Relaxed surfaces of CaPdPb (Pnma)

Miller indices refer to the conventional cell with roughly a = 7.4 Å, b = 4.8 Å, c = 8.3 Å. A slab's termination, or an adsorbate's site, needn't be the most stable one. Unless it was free, the lattice is the bulk crystal's, which may come from another functional.

A (210) slab with CO added as an adsorbate (1 C, 12 Ca, 1 O, 12 Pb and 12 Pd atoms), relaxed in RPBE with the first 20 atoms held:
38
Lattice="8.5072 0 0 0 12.1537 0 0 0 22.714" pbc="T T F"
Pd 1.133 0.49 6.73
Pd 3.121 6.567 6.73
Ca 2.632 3.225 6.77
Pb 0.422 5.849 6.808
Ca 1.622 9.302 6.77
Pb 3.832 11.926 6.808
Pb 7.798 2.616 7.164
Pb 4.963 8.693 7.164
Ca 5.768 5.378 7.789
Ca 6.993 11.455 7.789
Pd 5.154 2.033 8.035
Pd 7.607 8.11 8.035
Pd 0.961 4.04 9.234
Pd 3.292 10.117 9.234
Ca 1.575 0.864 9.579
Ca 2.678 6.941 9.579
Pb 3.685 3.608 9.961
Pb 0.568 9.685 9.961
Pb 4.822 0.146 10.253
Pb 7.939 6.223 10.253
Ca 6.937 2.875 10.611
Ca 5.824 8.962 10.628
Pd 5.223 5.79 11.002
Pd 7.529 11.86 10.97
Pd 3.295 1.684 12.158
Pd 0.923 7.83 12.16
Ca 2.725 10.567 12.438
Ca 1.581 4.497 12.473
Pb 0.636 1.169 13.021
Pb 3.571 7.24 13.04
Pb 4.71 3.916 13.349
Ca 5.863 0.605 13.44
Pb 8.074 10.099 13.405
Ca 6.906 6.67 13.472
Pd 5.377 9.392 13.462
Pd 7.512 3.541 13.758
C 8.426 4.434 15.204
O 0.24 4.651 16.308

A (210) slab (12 Ca, 12 Pb and 12 Pd atoms), relaxed in RPBE with the first 20 atoms held:
36
Lattice="8.5072 0 0 0 12.1537 0 0 0 22.714" pbc="T T F"
Pd 1.133 0.49 6.73
Pd 3.121 6.567 6.73
Ca 2.632 3.225 6.77
Pb 0.422 5.849 6.808
Ca 1.622 9.302 6.77
Pb 3.832 11.926 6.808
Pb 7.798 2.616 7.164
Pb 4.963 8.693 7.164
Ca 5.768 5.378 7.789
Ca 6.993 11.455 7.789
Pd 5.154 2.033 8.035
Pd 7.607 8.11 8.035
Pd 0.961 4.04 9.234
Pd 3.292 10.117 9.234
Ca 1.575 0.864 9.579
Ca 2.678 6.941 9.579
Pb 3.685 3.608 9.961
Pb 0.568 9.685 9.961
Pb 4.822 0.146 10.253
Pb 7.939 6.223 10.253
Ca 6.932 2.888 10.631
Ca 5.826 8.966 10.638
Pd 5.211 5.796 10.985
Pd 7.549 11.872 10.984
Pd 3.35 1.711 12.179
Pd 0.902 7.79 12.18
Ca 1.516 4.456 12.428
Ca 2.735 10.534 12.429
Pb 0.712 1.14 13.067
Pb 3.54 7.218 13.068
Ca 5.874 0.531 13.447
Pb 4.675 3.979 13.398
Ca 6.885 6.609 13.447
Pb 8.082 10.059 13.398
Pd 7.376 3.268 13.471
Pd 5.382 9.347 13.483
